Relaxed structures from a DFT study of N2H4 adsorbed on Mo(110) precovered with 7.1 F per nm²

They can include metastable forms and reference structures, such as a clean host or a free molecule. Learned potentials proposed many of the starting structures, and made any amorphous part.

A slab (F8H4Mo64N2), relaxed in rev-vdW-DF2 with the first 32 atoms held:
78
Lattice="10.9074 0 0 -3.6358 10.2836 0 0 0 22.5" pbc="T T F"
Mo 0 0 6
Mo 2.727 0 6
Mo 5.454 0 6
Mo 8.181 0 6
Mo -0.909 2.571 6
Mo 1.818 2.571 6
Mo 4.545 2.571 6
Mo 7.272 2.571 6
Mo -1.818 5.142 6
Mo 0.909 5.142 6
Mo 3.636 5.142 6
Mo 6.363 5.142 6
Mo -2.727 7.713 6
Mo 0 7.713 6
Mo 2.727 7.713 6
Mo 5.454 7.713 6
Mo 0.909 1.285 8.226
Mo 3.636 1.285 8.226
Mo 6.363 1.285 8.226
Mo 9.089 1.285 8.226
Mo 0 3.856 8.226
Mo 2.727 3.856 8.226
Mo 5.454 3.856 8.226
Mo 8.181 3.856 8.226
Mo -0.909 6.427 8.226
Mo 1.818 6.427 8.226
Mo 4.545 6.427 8.226
Mo 7.272 6.427 8.226
Mo -1.818 8.998 8.226
Mo 0.909 8.998 8.226
Mo 3.636 8.998 8.226
Mo 6.363 8.998 8.226
Mo 9.989 2.568 10.449
Mo 0.898 5.14 10.436
Mo 9.088 5.125 10.444
Mo 5.477 0.011 10.458
Mo 8.173 0.003 10.464
Mo 1.811 2.571 10.465
Mo 4.535 2.578 10.473
Mo 7.274 2.573 10.469
Mo 3.629 5.145 10.476
Mo 6.36 5.135 10.457
Mo -2.709 7.705 10.473
Mo 0.014 7.736 10.485
Mo 2.723 7.732 10.476
Mo 5.455 7.712 10.451
Mo -3.609 10.257 10.474
Mo -0.896 10.27 10.508
Mo -0.873 6.438 12.545
Mo 9.125 1.125 12.639
Mo 0.74 1.278 12.617
Mo 3.807 1.335 12.634
Mo 6.313 1.456 12.649
Mo 0.014 3.715 12.642
Mo 2.542 3.841 12.643
Mo 4.444 6.42 12.639
Mo 7.389 6.452 12.604
Mo 6.243 8.997 12.605
Mo 5.628 3.889 12.666
Mo 8.137 4.027 12.653
Mo 1.844 6.294 12.666
Mo 3.689 8.821 12.661
Mo 0.888 9.105 12.701
Mo -1.695 9.055 12.799
F 7.363 8.025 14.139
F 7.724 1.282 14.22
F 3.21 2.621 14.229
F 1.415 0.241 14.27
F 9.522 3.759 14.289
F 4.956 5.117 14.259
F 2.388 9.097 14.286
F -0.314 8.882 14.466
N -0.33 6.291 14.752
N 1.121 6.523 14.81
H -0.547 5.342 15.091
H 1.272 7.492 15.131
H -0.803 6.994 15.335
H 1.559 5.885 15.485

A slab (F8H4Mo64N2), relaxed in rev-vdW-DF2 with the first 32 atoms held:
78
Lattice="10.9074 0 0 -3.6358 10.2836 0 0 0 22.5" pbc="T T F"
Mo 0 0 6
Mo 2.727 0 6
Mo 5.454 0 6
Mo 8.181 0 6
Mo -0.909 2.571 6
Mo 1.818 2.571 6
Mo 4.545 2.571 6
Mo 7.272 2.571 6
Mo -1.818 5.142 6
Mo 0.909 5.142 6
Mo 3.636 5.142 6
Mo 6.363 5.142 6
Mo -2.727 7.713 6
Mo 0 7.713 6
Mo 2.727 7.713 6
Mo 5.454 7.713 6
Mo 0.909 1.285 8.226
Mo 3.636 1.285 8.226
Mo 6.363 1.285 8.226
Mo 9.089 1.285 8.226
Mo 0 3.856 8.226
Mo 2.727 3.856 8.226
Mo 5.454 3.856 8.226
Mo 8.181 3.856 8.226
Mo -0.909 6.427 8.226
Mo 1.818 6.427 8.226
Mo 4.545 6.427 8.226
Mo 7.272 6.427 8.226
Mo -1.818 8.998 8.226
Mo 0.909 8.998 8.226
Mo 3.636 8.998 8.226
Mo 6.363 8.998 8.226
Mo 4.549 2.546 10.447
Mo 7.27 2.581 10.445
Mo 8.175 0.009 10.469
Mo 10.902 0.01 10.462
Mo -0.911 2.579 10.47
Mo 1.817 2.563 10.474
Mo 0.913 5.139 10.464
Mo 3.626 5.127 10.467
Mo 6.359 5.162 10.487
Mo 9.072 5.166 10.466
Mo -2.72 7.708 10.469
Mo -0.002 7.718 10.465
Mo 2.741 7.698 10.47
Mo 5.461 7.7 10.479
Mo -0.907 10.277 10.461
Mo 1.819 10.275 10.461
Mo 3.492 1.263 12.634
Mo 2.752 3.677 12.645
Mo 5.335 3.801 12.585
Mo 8.32 3.871 12.62
Mo -0.025 4.026 12.642
Mo -0.76 6.445 12.634
Mo 1.783 6.577 12.637
Mo 6.404 8.919 12.579
Mo -1.985 8.99 12.648
Mo 3.622 9.126 12.64
Mo 0.945 1.122 12.657
Mo 6.502 1.317 12.655
Mo 9.061 1.467 12.663
Mo 4.532 6.347 12.703
Mo 7.128 6.362 12.745
Mo 1.087 9.019 12.657
F -0.443 1.344 14.248
F 1.346 3.807 14.237
F -1.439 7.681 14.223
F 5.062 9.155 14.209
F 7.884 5.047 14.323
F 3.041 6.18 14.25
F 0.407 10.275 14.287
F 5.776 6.516 14.398
N 6.039 1.916 14.812
N 5.733 3.348 14.783
H 6.58 3.886 15.037
H 5.189 1.392 15.075
H 6.768 1.715 15.509
H 4.99 3.579 15.456

A slab (F8H4Mo64N2), relaxed in rev-vdW-DF2 with the first 32 atoms held:
78
Lattice="10.9074 0 0 -3.6358 10.2836 0 0 0 22.5" pbc="T T F"
Mo 0 0 6
Mo 2.727 0 6
Mo 5.454 0 6
Mo 8.181 0 6
Mo -0.909 2.571 6
Mo 1.818 2.571 6
Mo 4.545 2.571 6
Mo 7.272 2.571 6
Mo -1.818 5.142 6
Mo 0.909 5.142 6
Mo 3.636 5.142 6
Mo 6.363 5.142 6
Mo -2.727 7.713 6
Mo 0 7.713 6
Mo 2.727 7.713 6
Mo 5.454 7.713 6
Mo 0.909 1.285 8.226
Mo 3.636 1.285 8.226
Mo 6.363 1.285 8.226
Mo 9.089 1.285 8.226
Mo 0 3.856 8.226
Mo 2.727 3.856 8.226
Mo 5.454 3.856 8.226
Mo 8.181 3.856 8.226
Mo -0.909 6.427 8.226
Mo 1.818 6.427 8.226
Mo 4.545 6.427 8.226
Mo 7.272 6.427 8.226
Mo -1.818 8.998 8.226
Mo 0.909 8.998 8.226
Mo 3.636 8.998 8.226
Mo 6.363 8.998 8.226
Mo 7.276 2.58 10.449
Mo 2.717 0.001 10.46
Mo 8.163 0.013 10.468
Mo 1.83 2.557 10.451
Mo 4.547 2.578 10.463
Mo 9.988 2.58 10.458
Mo 0.903 5.148 10.462
Mo 3.646 5.138 10.462
Mo 9.082 5.147 10.469
Mo 6.372 5.152 10.481
Mo -2.728 7.719 10.484
Mo -0.009 7.709 10.467
Mo 2.72 7.715 10.461
Mo 5.45 7.716 10.489
Mo 1.811 10.272 10.453
Mo 7.258 10.275 10.479
Mo 9.173 1.245 12.647
Mo 0.746 1.267 12.649
Mo 3.76 1.281 12.617
Mo 0.112 3.762 12.578
Mo 5.613 3.897 12.632
Mo 1.893 6.286 12.623
Mo 7.401 6.468 12.635
Mo -1.681 9.009 12.645
Mo 0.836 9.132 12.649
Mo 6.261 1.373 12.662
Mo 2.584 3.835 12.655
Mo 8.082 3.916 12.697
Mo 4.376 6.422 12.667
Mo -0.97 6.566 12.697
Mo 3.649 8.892 12.653
Mo 6.147 9.021 12.683
F -1.103 4.691 14.027
F 3.199 2.541 14.247
F 4.925 5.11 14.245
F 0.588 6.72 14.188
F 6.754 7.706 14.233
F -2.306 10.273 14.236
F 8.564 2.449 14.26
F 2.237 8.933 14.261
N 6.31 1.252 14.943
H 7.276 1.062 15.235
H 5.769 0.438 15.26
H 4.947 2.647 15.441
H 6.511 3.161 15.522
N 5.885 2.383 15.765

A slab (F8Mo64), relaxed in rev-vdW-DF2 with the first 32 atoms held:
72
Lattice="10.9074 0 0 -3.6358 10.2836 0 0 0 22.5" pbc="T T F"
Mo 0 0 6
Mo 2.727 0 6
Mo 5.454 0 6
Mo 8.181 0 6
Mo -0.909 2.571 6
Mo 1.818 2.571 6
Mo 4.545 2.571 6
Mo 7.272 2.571 6
Mo -1.818 5.142 6
Mo 0.909 5.142 6
Mo 3.636 5.142 6
Mo 6.363 5.142 6
Mo -2.727 7.713 6
Mo 0 7.713 6
Mo 2.727 7.713 6
Mo 5.454 7.713 6
Mo 0.909 1.285 8.226
Mo 3.636 1.285 8.226
Mo 6.363 1.285 8.226
Mo 9.089 1.285 8.226
Mo 0 3.856 8.226
Mo 2.727 3.856 8.226
Mo 5.454 3.856 8.226
Mo 8.181 3.856 8.226
Mo -0.909 6.427 8.226
Mo 1.818 6.427 8.226
Mo 4.545 6.427 8.226
Mo 7.272 6.427 8.226
Mo -1.818 8.998 8.226
Mo 0.909 8.998 8.226
Mo 3.636 8.998 8.226
Mo 6.363 8.998 8.226
Mo 0.912 5.136 10.442
Mo 6.356 5.131 10.446
Mo 5.458 7.716 10.44
Mo 8.173 0.006 10.467
Mo 1.811 2.57 10.485
Mo 4.533 2.576 10.476
Mo 7.278 2.568 10.464
Mo 9.993 2.577 10.467
Mo -1.803 5.135 10.453
Mo 3.646 5.132 10.471
Mo -2.714 7.71 10.473
Mo -0.001 7.729 10.488
Mo 2.732 7.722 10.471
Mo -3.613 10.269 10.468
Mo -0.9 10.281 10.504
Mo 1.833 10.278 10.47
Mo 0.755 1.275 12.626
Mo 8.142 4.043 12.645
Mo 1.876 6.298 12.563
Mo 4.493 6.411 12.636
Mo 7.362 6.437 12.568
Mo -0.784 6.462 12.567
Mo 6.24 9.01 12.6
Mo 9.138 1.125 12.651
Mo 3.821 1.275 12.67
Mo 6.308 1.435 12.651
Mo 0.032 3.775 12.68
Mo 2.55 3.838 12.675
Mo 5.635 3.87 12.662
Mo 3.685 8.798 12.656
Mo -1.751 9.034 12.716
Mo 0.884 9.125 12.718
F 7.435 8.054 14.072
F 1.557 0.22 14.242
F 7.715 1.242 14.212
F 3.226 2.604 14.224
F 9.501 3.811 14.245
F 4.935 5.072 14.24
F -0.558 8.006 14.18
F 2.319 8.937 14.258
